Relaxed crystal structures

GaNb4Te4Se4 (R3m), relaxed in r2SCAN+rVV10:
{"group": "R3m", "cell": {"a": 7.708, "c": 19.242}, "sites": [["Ga", "3a", 0, 0, 0], ["Nb", "3a", 0, 0, 0.3928], ["Nb", "9b", 0.2067, 0.7933, 0.1967], ["Te", "3a", 0, 0, 0.1335], ["Te", "9b", 0.1792, 0.8208, 0.9493], ["Se", "3a", 0, 0, 0.6291], ["Se", "9b", 0.1709, 0.8291, 0.4502]]}

Gd2CdSe4 (Fd-3m), relaxed in r2SCAN+rVV10:
{"group": "Fd-3m", "origin": 2, "cell": {"a": 11.769}, "sites": [["Gd", "16c", 0, 0, 0], ["Cd", "8b", 0.375, 0.375, 0.375], ["Se", "32e", 0.2445, 0.2445, 0.2445]]}

Gd2CdSe4 (Fd-3m), relaxed in r2SCAN:
{"group": "Fd-3m", "origin": 2, "cell": {"a": 11.818}, "sites": [["Gd", "16c", 0, 0, 0], ["Cd", "8b", 0.375, 0.375, 0.375], ["Se", "32e", 0.2443, 0.2443, 0.2443]]}

Gd3Te4 (I4/mmm), relaxed in r2SCAN+rVV10:
{"group": "I4/mmm", "cell": {"a": 6.188, "c": 12.22}, "sites": [["Gd", "2b", 0, 0, 0.5], ["Gd", "4d", 0, 0.5, 0.25], ["Te", "4c", 0, 0.5, 0], ["Te", "4e", 0, 0, 0.2438]]}

Cs2MoI6 (Fm-3m), relaxed in r2SCAN+rVV10:
{"group": "Fm-3m", "cell": {"a": 11.403}, "sites": [["Cs", "8c", 0.25, 0.25, 0.25], ["Mo", "4a", 0, 0, 0], ["I", "24e", 0.2435, 0, 0]]}

MgCr2S4 (Fd-3m), relaxed in r2SCAN+rVV10:
{"group": "Fd-3m", "origin": 2, "cell": {"a": 10.149}, "sites": [["Mg", "8a", 0.125, 0.125, 0.125], ["Cr", "16d", 0.5, 0.5, 0.5], ["S", "32e", 0.2624, 0.2624, 0.2624]]}
